Relaxed structures from a DFT study of interstitial H in amorphous InGaZnO4 (cooled at 270 K/ps)

They can include metastable forms and reference structures, such as a clean host or a free molecule. Learned potentials proposed many of the starting structures, and made any amorphous part.

A periodic cell (Ga24HIn24O96Zn24, charge -1), relaxed in HSE06:
169
Lattice="13.0094 0 0 0 13.0094 0 0 0 13.0094" pbc="T T T"
O 7.303 2.504 0.041
Zn 0.833 6.558 0.043
In 0.696 12.01 0.046
Ga 3.813 0.71 0.084
O 6.964 10.008 0.131
Ga 8.238 11.345 0.381
O 3.316 2.436 0.527
O 11.85 3.547 0.584
Zn 4.176 8.745 0.624
O 3.159 5.653 0.686
In 5.239 5.663 0.811
O 12.811 10.075 0.77
O 7.309 5.312 0.978
O 11.748 12.601 1.018
Zn 10.705 7.35 1.097
O 8.371 0.014 1.155
O 5.424 7.609 1.536
In 7.537 8.531 1.586
O 4.287 12.846 1.611
In 10.937 10.722 1.722
Ga 10.884 4.181 1.936
O 1.409 12.33 1.906
O 10.095 5.804 2.028
O 0.946 7.003 2.042
In 7.3 3.446 2.055
Zn 0.431 8.89 2.139
O 8.785 10.476 2.075
O 5.035 4.105 2.276
O 3.773 9.467 2.281
O 9.481 3.02 2.445
O 1.128 2.043 2.537
In 3.099 2.97 2.472
Zn 2.651 6.098 2.531
O 11.233 8.691 2.486
Zn 8.31 6.221 2.611
In 2.956 11.277 2.562
In 12.812 0.328 2.759
Zn 7.922 0.353 2.978
O 6.694 1.858 3.117
In 5.146 0.53 3.4
O 12.125 4.456 3.419
Ga 4.887 8.406 3.41
O 1.307 9.961 3.542
O 2.078 4.436 3.59
Zn 0.114 6.228 3.599
O 6.652 8.957 3.572
O 11.464 11.613 3.6
Ga 0.378 3.164 3.741
O 4.121 6.696 3.735
Zn 7.536 10.666 3.707
O 7.401 4.931 3.811
Zn 5.445 5.124 3.926
O 6.613 12.252 3.903
O 11.858 1.782 4.018
Ga 10.056 2.186 3.991
H 8.245 8.424 4.062
O 3.639 1.868 4.232
O 9.328 0.552 4.263
Ga 10.849 8.336 4.251
O 3.779 12.074 4.264
O 8.983 7.928 4.488
O 11.651 6.748 4.723
O 0.663 12.872 4.765
Ga 2.159 8.978 4.857
Ga 10.16 12.062 4.867
Zn 2.456 0.412 4.953
O 1.437 7.299 5.003
O 4.019 9.132 5.031
Zn 10.805 5.099 5.217
O 8.88 10.786 5.194
In 12.947 10.968 5.15
O 9.792 3.364 5.352
O 11.842 9.298 5.412
O 0.994 2.673 5.456
Zn 3.15 6.298 5.479
Zn 8.042 4.235 5.581
O 4.58 4.617 5.573
In 3 3.347 5.656
Zn 12.484 1.025 5.857
In 4.234 11.106 6.048
Ga 8.235 7.285 6.103
O 1.596 10.142 6.197
O 6.458 6.951 6.321
Zn 12.79 7.674 6.303
O 11.324 12.386 6.269
O 9.177 5.787 6.359
O 6.162 10.365 6.649
O 2.032 4.999 6.66
O 3.099 12.785 6.68
Ga 8.014 10.437 6.772
O 6.861 3.523 6.945
O 11.66 4.629 6.95
In 0.44 3.751 7.219
O 4.007 6.862 7.203
In 5.23 8.521 7.231
Zn 10.388 2.945 7.294
In 5.641 5.199 7.318
O 8.351 8.675 7.313
O 12.254 2.027 7.527
O 11.343 7.596 7.582
O 2.696 2.358 7.733
O 9.349 1.387 7.77
O 3.713 9.986 7.763
Zn 10.228 12.704 7.883
O 1.117 7.878 7.97
Ga 1.757 9.619 8.021
O 8.748 11.444 8.102
Ga 2.586 0.544 8.203
In 10.536 5.844 8.239
In 7.601 2.199 8.352
In 2.381 6.308 8.38
O 0.009 10.409 8.407
O 9.38 4.064 8.673
Zn 11.959 8.811 8.829
O 4.234 4.702 8.93
O 6.664 0.491 9.137
O 1.261 4.502 9.109
O 6.886 5.798 9.107
O 1.004 0.278 9.226
Ga 2.906 3.485 9.166
In 7.821 7.872 9.165
O 5.777 8.289 9.34
Zn 12.177 1.492 9.369
Zn 3.911 10.867 9.537
O 3.688 12.872 9.472
Ga 12.947 11.751 9.593
O 11.303 12.727 9.628
O 9.408 6.796 9.779
In 7.703 11.74 9.814
Ga 8.229 4.68 9.939
O 2.269 9.879 9.862
O 11.831 5.846 10.047
O 7.037 3.163 10.141
Ga 5.275 0.172 10.275
In 5.191 6.181 10.338
O 3.209 6.864 10.256
O 8.058 9.649 10.384
O 5.651 11.294 10.41
O 12.176 2.991 10.575
Ga 0.028 4.611 10.558
O 2.684 2.656 10.745
O 11.307 8.766 10.662
Zn 1.632 1.045 11.047
Ga 2.674 8.481 10.982
Ga 10.825 6.936 11.164
In 6.154 9.317 11.324
O 12.77 11.21 11.341
Zn 9.609 9.352 11.503
O 8.799 4.904 11.619
Ga 6.113 2.909 11.703
O 8.118 12.533 11.68
O 5.148 1.237 11.762
O 6.472 7.08 11.809
O 5.041 4.462 11.9
O 4.176 9.13 11.852
In 11.041 12.518 11.869
O 12.896 0.888 11.999
O 1.075 4.94 11.992
O 10.15 1.392 12.085
Zn 12.713 9.121 12.05
O 2.522 12.776 12.21
Ga 11.747 2.363 12.289
In 2.896 4.065 12.318
O 1.443 8.259 12.258
Ga 8.043 6.255 12.502
O 9.398 7.574 12.463
Ga 8.434 1.107 12.695
O 11.962 7.087 12.685
O 9.985 10.849 12.679

A periodic cell (Ga24HIn24O96Zn24, charge -1), relaxed in r2SCAN:
169
Lattice="13.0094 0 0 0 13.0094 0 0 0 13.0094" pbc="T T T"
Ga 3.806 0.669 0.083
O 7.262 2.543 0.098
Zn 0.829 6.55 0.06
In 0.666 12.025 0.055
O 6.942 9.992 0.154
Ga 8.209 11.329 0.424
O 3.346 2.409 0.527
O 11.794 3.63 0.558
Zn 4.121 8.746 0.591
O 3.011 5.526 0.764
In 5.092 5.633 0.78
O 12.805 10.087 0.793
O 7.271 5.367 0.895
O 11.707 12.608 1.023
Zn 10.716 7.366 1.125
O 8.352 0.009 1.191
O 5.355 7.56 1.46
H 7.415 6.101 1.551
O 4.294 12.785 1.594
In 7.494 8.521 1.68
In 10.912 10.707 1.751
Ga 10.843 4.224 1.944
O 1.407 12.402 1.903
In 7.296 3.467 2.139
O 10.026 5.845 2.052
O 0.907 7.015 2.051
O 8.76 10.44 2.104
Zn 0.399 8.901 2.178
O 3.601 9.383 2.249
O 5.086 4.126 2.287
O 9.452 3.04 2.449
O 1.081 2.091 2.503
In 3.077 2.984 2.459
O 11.256 8.677 2.533
Zn 2.574 6.109 2.592
In 2.907 11.259 2.551
In 12.774 0.351 2.759
Zn 7.903 0.304 3.019
O 6.694 1.84 3.17
Zn 8.58 6.479 3.167
In 5.14 0.493 3.399
O 12.094 4.49 3.408
Ga 4.766 8.425 3.404
O 6.469 9.02 3.488
O 2.072 4.428 3.633
Zn 0.055 6.268 3.598
O 1.249 10.007 3.566
O 11.435 11.637 3.616
Ga 0.341 3.192 3.737
O 4.079 6.695 3.73
O 7.418 4.993 3.829
Zn 7.537 10.567 3.792
Zn 5.452 5.198 3.935
O 6.606 12.191 3.915
O 11.823 1.813 4.022
Ga 10.02 2.212 4.008
O 3.623 1.868 4.212
O 9.29 0.583 4.309
Ga 10.814 8.347 4.325
O 3.74 12.068 4.252
O 9.023 7.908 4.436
O 11.664 6.743 4.79
O 0.64 12.908 4.76
Zn 2.433 0.431 4.927
Ga 2.099 9.01 4.879
Ga 10.137 12.092 4.888
O 1.416 7.316 5.005
O 3.962 9.142 5.046
O 8.889 10.793 5.223
In 12.908 11.009 5.198
Zn 10.775 5.128 5.27
O 9.765 3.405 5.363
O 0.95 2.683 5.453
Zn 3.118 6.321 5.487
O 11.859 9.298 5.458
In 2.969 3.369 5.627
Zn 8.018 4.27 5.635
O 4.56 4.647 5.551
Zn 12.477 1.06 5.859
Ga 8.236 7.374 6.017
In 4.194 11.128 6.058
O 1.595 10.205 6.218
O 6.448 6.987 6.266
Zn 12.77 7.668 6.339
O 11.327 12.406 6.283
O 9.119 5.823 6.395
O 6.144 10.401 6.642
O 1.997 5.025 6.652
O 3.075 12.827 6.665
Ga 7.995 10.471 6.791
O 6.814 3.524 6.936
O 11.613 4.622 6.999
In 0.419 3.754 7.233
O 3.989 6.873 7.205
In 5.215 8.543 7.195
Zn 10.379 2.945 7.306
In 5.624 5.234 7.295
O 8.338 8.707 7.303
O 12.235 2.021 7.542
O 11.294 7.607 7.601
O 9.336 1.387 7.738
O 2.635 2.38 7.724
O 3.692 10.001 7.789
Zn 10.23 12.717 7.891
O 1.081 7.907 7.972
Ga 1.728 9.653 8.029
O 8.756 11.465 8.116
Ga 2.545 0.561 8.197
In 7.584 2.204 8.341
In 10.459 5.858 8.257
In 2.345 6.321 8.38
O 12.968 10.432 8.39
O 9.315 4.041 8.679
Zn 11.925 8.834 8.82
O 4.2 4.723 8.926
O 6.644 0.492 9.116
O 1.237 4.512 9.122
O 6.86 5.808 9.083
In 7.795 7.889 9.14
O 0.966 0.281 9.228
Ga 2.885 3.492 9.164
O 5.74 8.307 9.319
Zn 12.151 1.5 9.386
O 3.654 12.89 9.468
Zn 3.887 10.88 9.557
Ga 12.909 11.753 9.604
O 11.264 12.744 9.647
O 9.366 6.812 9.844
In 7.701 11.767 9.831
Ga 8.151 4.654 9.934
O 2.208 9.93 9.877
O 11.806 5.877 10.036
O 6.956 3.153 10.142
Ga 5.25 0.194 10.259
In 5.148 6.226 10.3
O 3.154 6.889 10.266
O 8.048 9.668 10.378
O 5.627 11.318 10.417
Ga 12.99 4.622 10.547
O 12.112 3.011 10.566
O 2.667 2.62 10.727
O 11.304 8.801 10.67
Zn 1.604 1.023 11.039
Ga 2.626 8.516 10.978
Ga 10.843 6.983 11.168
In 6.136 9.349 11.326
O 12.73 11.216 11.355
Zn 9.592 9.384 11.498
O 8.684 4.862 11.632
Ga 6.076 2.914 11.734
O 6.464 7.135 11.74
O 8.116 12.555 11.708
O 5.141 1.23 11.772
O 4.142 9.17 11.827
O 4.988 4.48 11.91
In 10.981 12.538 11.89
O 12.873 0.921 12.011
O 1.023 4.943 11.984
O 10.108 1.433 12.12
Zn 12.705 9.149 12.071
O 2.505 12.759 12.193
Ga 11.713 2.396 12.299
In 2.817 4.008 12.307
O 1.429 8.267 12.287
Ga 8.042 6.35 12.358
O 9.402 7.615 12.489
Ga 8.396 1.129 12.745
O 11.956 7.1 12.703
O 9.958 10.842 12.707

A periodic cell (Ga24HIn24O96Zn24, charge -1), relaxed in HSE06:
169
Lattice="13.0094 0 0 0 13.0094 0 0 0 13.0094" pbc="T T T"
Ga 3.802 0.687 0.097
O 7.27 2.543 0.087
Zn 0.821 6.554 0.053
O 6.957 9.988 0.145
In 0.668 12.03 0.071
Ga 8.21 11.336 0.419
O 3.329 2.422 0.538
O 11.768 3.617 0.556
Zn 4.119 8.737 0.586
O 3.024 5.523 0.752
In 5.091 5.614 0.783
O 12.797 10.092 0.792
O 7.266 5.366 0.881
O 11.723 12.607 1.038
Zn 10.7 7.363 1.124
O 8.345 0.012 1.182
O 5.343 7.541 1.441
H 7.398 6.104 1.521
O 4.279 12.812 1.614
In 7.484 8.524 1.674
In 10.912 10.715 1.749
O 1.399 12.368 1.921
Ga 10.847 4.221 1.954
In 7.3 3.471 2.138
O 10.042 5.842 2.066
O 0.909 7.012 2.052
O 8.769 10.451 2.091
Zn 0.389 8.902 2.179
O 3.613 9.407 2.235
O 5.089 4.122 2.282
O 1.091 2.068 2.523
In 3.076 2.966 2.471
O 9.453 3.05 2.469
O 11.247 8.687 2.528
Zn 2.579 6.096 2.579
In 2.918 11.265 2.567
In 12.784 0.34 2.774
Zn 7.906 0.327 3.013
O 6.68 1.848 3.147
Zn 8.574 6.483 3.155
In 5.143 0.498 3.406
O 12.112 4.473 3.402
Ga 4.755 8.432 3.394
O 6.45 9.041 3.458
O 2.086 4.414 3.626
Zn 0.059 6.252 3.597
O 1.252 9.998 3.57
O 11.431 11.635 3.618
Ga 0.348 3.174 3.744
O 4.082 6.699 3.722
O 7.418 4.986 3.823
Zn 7.531 10.578 3.779
Zn 5.447 5.189 3.932
O 6.609 12.21 3.903
O 11.831 1.803 4.025
Ga 10.032 2.216 4.018
O 3.625 1.865 4.221
O 9.302 0.586 4.298
Ga 10.811 8.34 4.315
O 3.75 12.068 4.261
O 9.024 7.899 4.448
O 11.668 6.746 4.781
O 0.639 12.896 4.775
Ga 2.093 9.004 4.883
Ga 10.132 12.091 4.886
Zn 2.439 0.417 4.951
O 1.424 7.309 5.001
O 3.95 9.148 5.031
O 8.87 10.811 5.228
In 12.907 10.997 5.178
Zn 10.772 5.145 5.301
O 9.777 3.401 5.376
O 11.847 9.303 5.444
O 0.962 2.687 5.46
Zn 3.124 6.319 5.482
In 2.975 3.369 5.629
Zn 8.028 4.271 5.635
O 4.564 4.638 5.556
Zn 12.465 1.048 5.867
Ga 8.242 7.374 6.029
In 4.201 11.114 6.053
O 1.569 10.187 6.219
O 6.457 6.984 6.291
Zn 12.764 7.676 6.336
O 11.305 12.409 6.287
O 9.123 5.826 6.4
O 6.138 10.385 6.633
O 2.011 5.009 6.659
O 3.087 12.803 6.681
Ga 7.988 10.469 6.794
O 6.82 3.529 6.949
O 11.629 4.648 7.014
In 0.416 3.764 7.221
O 3.996 6.87 7.199
In 5.22 8.534 7.205
Zn 10.362 2.961 7.328
In 5.621 5.232 7.295
O 8.332 8.709 7.312
O 12.227 2.042 7.537
O 11.3 7.614 7.613
O 2.668 2.37 7.728
O 9.315 1.402 7.78
O 3.692 9.988 7.768
Zn 10.208 12.724 7.9
O 1.102 7.891 7.955
Ga 1.725 9.637 8.025
O 8.724 11.475 8.123
Ga 2.562 0.559 8.203
In 7.537 2.17 8.328
In 10.475 5.872 8.276
In 2.359 6.317 8.37
O 12.981 10.431 8.415
O 9.342 4.08 8.683
Zn 11.901 8.859 8.825
O 4.202 4.723 8.923
O 6.614 0.478 9.116
O 1.235 4.511 9.11
O 6.853 5.803 9.083
In 7.796 7.89 9.145
O 0.975 0.289 9.229
Ga 2.882 3.496 9.157
O 5.753 8.306 9.308
Zn 12.156 1.503 9.378
Zn 3.892 10.872 9.534
O 3.651 12.881 9.483
Ga 12.918 11.764 9.609
O 11.275 12.744 9.649
O 9.377 6.845 9.837
In 7.684 11.764 9.838
Ga 8.139 4.636 9.913
O 2.228 9.907 9.86
O 6.959 3.132 10.13
O 11.803 5.876 10.057
O 3.173 6.888 10.247
Ga 5.241 0.181 10.28
In 5.154 6.227 10.292
O 8.039 9.671 10.378
O 5.623 11.308 10.417
Ga 12.996 4.622 10.544
O 12.123 3.01 10.57
O 2.658 2.64 10.727
O 11.302 8.817 10.679
Zn 1.603 1.03 11.047
Ga 2.642 8.506 10.969
Ga 10.847 7.001 11.169
In 6.14 9.347 11.327
O 12.753 11.237 11.362
Zn 9.585 9.39 11.504
O 8.656 4.867 11.606
Ga 6.083 2.917 11.729
O 6.472 7.143 11.711
O 8.065 12.559 11.706
O 5.132 1.237 11.776
O 4.154 9.158 11.819
O 4.992 4.476 11.909
In 11.016 12.542 11.898
O 12.865 0.924 12.018
O 1.032 4.943 11.976
O 10.108 1.409 12.117
Zn 12.715 9.149 12.076
O 2.495 12.781 12.222
Ga 11.699 2.395 12.292
In 2.818 4.01 12.31
Ga 8.037 6.353 12.34
O 1.439 8.261 12.267
O 9.402 7.606 12.475
Ga 8.39 1.12 12.734
O 11.954 7.12 12.705
O 9.958 10.872 12.693

A periodic cell (Ga24HIn24O96Zn24, charge -1), relaxed in r2SCAN:
169
Lattice="13.0094 0 0 0 13.0094 0 0 0 13.0094" pbc="T T T"
Ga 3.781 0.758 0.046
Zn 0.636 6.546 0.019
In 0.696 12.019 0.011
O 7.326 2.53 0.104
O 6.92 10.08 0.152
Ga 8.243 11.367 0.36
O 3.297 2.502 0.492
O 11.856 3.562 0.61
O 3.261 5.996 0.584
Zn 3.789 8.162 0.603
O 12.809 10.038 0.736
In 5.346 5.677 0.805
O 7.398 5.315 1.021
O 11.741 12.592 0.989
O 8.45 0.013 1.19
Zn 10.65 7.373 1.166
In 7.562 8.564 1.516
O 5.476 7.633 1.597
O 4.255 12.854 1.554
In 10.947 10.701 1.704
Ga 10.866 4.214 1.945
O 1.409 12.319 1.88
O 0.883 6.974 1.988
O 8.786 10.416 2.049
In 7.343 3.468 2.128
O 10.049 5.826 2.128
Zn 0.384 8.871 2.149
O 5.027 4.118 2.246
O 3.552 9.28 2.152
O 9.49 3.007 2.448
O 1.124 2.014 2.527
In 3.107 2.917 2.474
Zn 2.591 6.053 2.47
O 11.244 8.683 2.512
In 2.949 11.191 2.459
In 12.797 0.317 2.744
Zn 8.377 6.357 2.938
Zn 7.926 0.35 2.99
O 6.687 1.843 3.144
Ga 4.713 8.354 3.315
In 5.148 0.472 3.351
O 12.117 4.46 3.425
O 2.055 4.429 3.506
O 1.236 9.964 3.536
Zn 0.073 6.258 3.592
O 11.43 11.639 3.582
Ga 0.39 3.173 3.718
O 4.053 6.631 3.712
O 6.457 9.053 3.701
Zn 7.69 10.644 3.683
O 6.614 12.152 3.782
O 7.382 4.923 3.877
Zn 5.421 5.109 3.915
O 11.858 1.782 4.028
Ga 10.058 2.181 4.004
H 7.027 8.379 4.106
O 3.658 1.824 4.224
O 3.755 12.014 4.18
O 9.287 0.57 4.322
Ga 10.73 8.305 4.277
O 8.909 7.859 4.38
O 11.634 6.742 4.746
O 0.647 12.857 4.748
Ga 2.091 8.967 4.84
Zn 2.443 0.371 4.871
Ga 10.162 12.087 4.884
O 1.392 7.277 4.984
O 3.95 9.112 4.963
In 12.903 10.953 5.14
Zn 10.802 5.078 5.17
O 8.902 10.79 5.213
O 1.028 2.66 5.428
O 9.781 3.367 5.361
O 11.779 9.291 5.396
Zn 3.114 6.267 5.453
Zn 8.034 4.227 5.64
O 4.609 4.585 5.57
In 3.059 3.274 5.699
Zn 12.511 1.024 5.851
Ga 8.298 7.325 6.048
In 4.203 11.079 5.994
O 1.56 10.133 6.198
O 6.491 6.988 6.293
Zn 12.753 7.698 6.285
O 11.333 12.392 6.286
O 9.174 5.78 6.386
O 2.063 4.981 6.631
O 6.147 10.372 6.641
O 3.088 12.783 6.619
Ga 7.999 10.455 6.776
O 11.671 4.6 6.908
O 6.889 3.529 7.024
In 0.468 3.738 7.197
O 4.014 6.843 7.172
In 5.224 8.518 7.226
Zn 10.434 2.944 7.278
In 5.676 5.224 7.31
O 8.372 8.701 7.301
O 12.292 2.01 7.522
O 11.322 7.641 7.574
O 2.718 2.343 7.732
O 3.693 9.975 7.736
O 9.412 1.418 7.835
Zn 10.219 12.703 7.883
O 1.097 7.861 7.962
Ga 1.731 9.606 8.018
O 8.726 11.468 8.111
Ga 2.58 0.517 8.164
In 10.547 5.854 8.156
In 2.379 6.296 8.356
O 12.983 10.364 8.432
In 7.721 2.322 8.508
O 9.416 4.066 8.732
O 4.293 4.676 8.932
Zn 11.935 8.762 8.903
O 1.296 4.48 9.092
O 6.927 5.843 9.144
In 7.786 7.932 9.146
O 1.009 0.266 9.207
O 6.729 0.588 9.25
Ga 2.953 3.471 9.168
Zn 12.132 1.502 9.361
O 5.717 8.297 9.382
O 3.72 12.867 9.413
Zn 3.921 10.862 9.5
Ga 12.939 11.753 9.57
O 11.293 12.732 9.624
O 9.39 6.813 9.715
O 2.281 9.876 9.858
In 7.7 11.746 9.852
Ga 8.371 4.858 10.01
O 11.878 5.822 9.953
Ga 5.271 0.197 10.276
O 7.229 3.316 10.332
In 5.196 6.192 10.348
O 3.172 6.802 10.257
O 8.015 9.642 10.439
O 5.626 11.306 10.43
Ga 0.063 4.593 10.524
O 12.183 2.989 10.575
O 11.241 8.635 10.725
O 2.69 2.684 10.762
Zn 1.603 1.097 11.017
Ga 2.627 8.44 10.954
Ga 10.751 6.689 11.14
O 12.751 11.191 11.318
In 6.063 9.325 11.405
O 9.231 5.249 11.642
Zn 9.579 9.283 11.552
O 8.147 12.557 11.715
O 5.152 1.276 11.762
Ga 6.135 2.923 11.757
O 5.047 4.468 11.924
O 6.482 7.01 11.885
O 4.106 8.961 11.94
In 11.005 12.526 11.855
O 12.894 0.891 11.989
O 1.05 4.94 12.014
Zn 12.66 9.18 11.982
O 10.153 1.437 12.079
O 1.308 8.182 12.159
O 2.515 12.811 12.15
Ga 11.765 2.379 12.306
In 2.921 4.175 12.304
Ga 8.097 6.293 12.615
Ga 8.461 1.137 12.743
O 11.736 6.856 12.705
O 9.985 10.835 12.67
O 9.104 7.85 12.879

A periodic cell (Ga24HIn24O96Zn24, charge -1), relaxed in HSE06:
169
Lattice="13.0094 0 0 0 13.0094 0 0 0 13.0094" pbc="T T T"
Zn 0.821 6.562 0.036
In 0.687 12.008 0.043
Ga 3.801 0.71 0.082
O 7.299 2.519 0.064
O 6.963 10.021 0.095
Ga 8.232 11.37 0.338
O 3.309 2.437 0.528
O 11.822 3.562 0.577
Zn 4.213 8.77 0.599
O 3.167 5.677 0.676
In 5.242 5.688 0.832
O 12.802 10.063 0.769
O 7.303 5.367 1.045
O 11.736 12.595 1.01
O 8.404 0.021 1.14
Zn 10.708 7.351 1.109
In 7.609 8.536 1.503
O 5.407 7.643 1.597
O 4.255 12.855 1.619
In 10.937 10.712 1.714
Ga 10.868 4.194 1.94
O 1.384 12.328 1.905
O 10.069 5.814 2.034
O 0.919 6.992 2.04
O 8.781 10.465 2.032
In 7.312 3.493 2.085
Zn 0.383 8.879 2.162
O 3.731 9.487 2.24
O 5.025 4.109 2.282
O 1.12 2.027 2.543
In 3.101 2.937 2.481
O 9.474 3.028 2.46
Zn 2.602 6.048 2.516
O 11.216 8.684 2.498
In 2.923 11.287 2.579
In 12.793 0.324 2.763
Zn 8.392 6.329 2.843
Zn 7.926 0.378 2.948
O 6.689 1.87 3.114
In 5.158 0.515 3.392
O 12.122 4.447 3.407
Ga 4.734 8.367 3.371
O 1.275 9.959 3.547
O 2.072 4.405 3.587
Zn 0.058 6.238 3.587
O 11.439 11.629 3.59
Ga 0.38 3.164 3.739
O 4.061 6.655 3.736
O 6.509 9.02 3.673
Zn 7.667 10.67 3.668
O 6.624 12.193 3.772
O 7.391 4.944 3.86
Zn 5.428 5.096 3.941
O 11.849 1.777 4.028
Ga 10.051 2.195 4.006
H 7.133 8.384 4.057
O 3.643 1.847 4.243
O 9.302 0.567 4.274
Ga 10.72 8.293 4.26
O 3.789 12.067 4.268
O 8.906 7.827 4.375
O 11.62 6.73 4.731
O 0.655 12.849 4.764
Ga 2.096 8.968 4.873
Ga 10.154 12.088 4.871
Zn 2.447 0.396 4.956
O 1.393 7.286 5.012
O 3.956 9.119 5
O 8.892 10.793 5.198
In 12.897 10.949 5.153
Zn 10.78 5.102 5.257
O 9.785 3.366 5.37
O 11.784 9.275 5.376
O 0.993 2.663 5.459
Zn 3.11 6.282 5.483
Zn 8.035 4.235 5.623
O 4.575 4.604 5.587
In 3.005 3.325 5.671
Zn 12.497 1.02 5.858
Ga 8.285 7.298 6.034
In 4.212 11.082 6.044
O 1.555 10.138 6.208
O 6.483 6.968 6.307
Zn 12.733 7.67 6.282
O 11.323 12.383 6.272
O 9.163 5.773 6.423
O 6.154 10.354 6.631
O 2.033 4.986 6.665
O 3.083 12.766 6.685
Ga 8.008 10.43 6.765
O 6.847 3.52 6.969
O 11.653 4.611 6.977
In 0.441 3.743 7.225
O 4.006 6.857 7.19
In 5.239 8.508 7.232
Zn 10.394 2.934 7.308
In 5.647 5.214 7.317
O 8.373 8.674 7.283
O 12.262 2.014 7.531
O 11.327 7.582 7.597
O 2.697 2.351 7.741
O 9.349 1.381 7.772
O 3.706 9.963 7.754
Zn 10.227 12.7 7.887
O 1.104 7.868 7.984
Ga 1.74 9.608 8.026
O 8.738 11.449 8.088
Ga 2.582 0.537 8.207
In 10.523 5.827 8.257
In 7.618 2.219 8.381
In 2.384 6.307 8.382
O 13.004 10.399 8.417
O 9.367 4.035 8.708
Zn 11.968 8.787 8.838
O 4.233 4.705 8.932
O 6.668 0.504 9.143
O 1.263 4.501 9.112
O 6.884 5.798 9.12
In 7.836 7.864 9.121
O 1.002 0.271 9.234
Ga 2.91 3.484 9.171
O 5.792 8.282 9.333
Zn 12.177 1.487 9.374
Zn 3.909 10.869 9.523
O 3.692 12.871 9.47
Ga 12.943 11.746 9.596
O 11.3 12.724 9.63
O 9.39 6.774 9.8
In 7.702 11.746 9.804
O 2.268 9.886 9.857
Ga 8.229 4.69 9.969
O 11.822 5.838 10.058
O 7.035 3.17 10.169
Ga 5.278 0.175 10.276
O 3.219 6.87 10.252
In 5.194 6.166 10.357
O 8.063 9.644 10.356
O 5.653 11.293 10.391
O 12.181 2.991 10.572
Ga 0.031 4.612 10.56
O 11.298 8.75 10.666
O 2.684 2.658 10.752
Ga 2.67 8.483 10.975
Zn 1.623 1.053 11.052
Ga 10.811 6.925 11.177
In 6.157 9.311 11.288
O 12.764 11.206 11.344
Zn 9.604 9.351 11.487
Ga 6.106 2.909 11.725
O 8.794 4.904 11.655
O 8.1 12.552 11.672
O 5.146 1.232 11.772
O 4.179 9.141 11.83
O 5.037 4.462 11.914
O 6.442 7.07 11.859
In 11.037 12.525 11.869
O 12.887 0.893 12.002
O 1.075 4.939 11.997
Zn 12.704 9.123 12.045
O 10.144 1.402 12.068
O 1.426 8.253 12.233
O 2.511 12.777 12.209
Ga 11.739 2.373 12.286
In 2.899 4.072 12.326
Ga 8.034 6.244 12.547
O 9.374 7.587 12.484
Ga 8.434 1.131 12.692
O 11.945 7.072 12.691
O 9.976 10.853 12.659
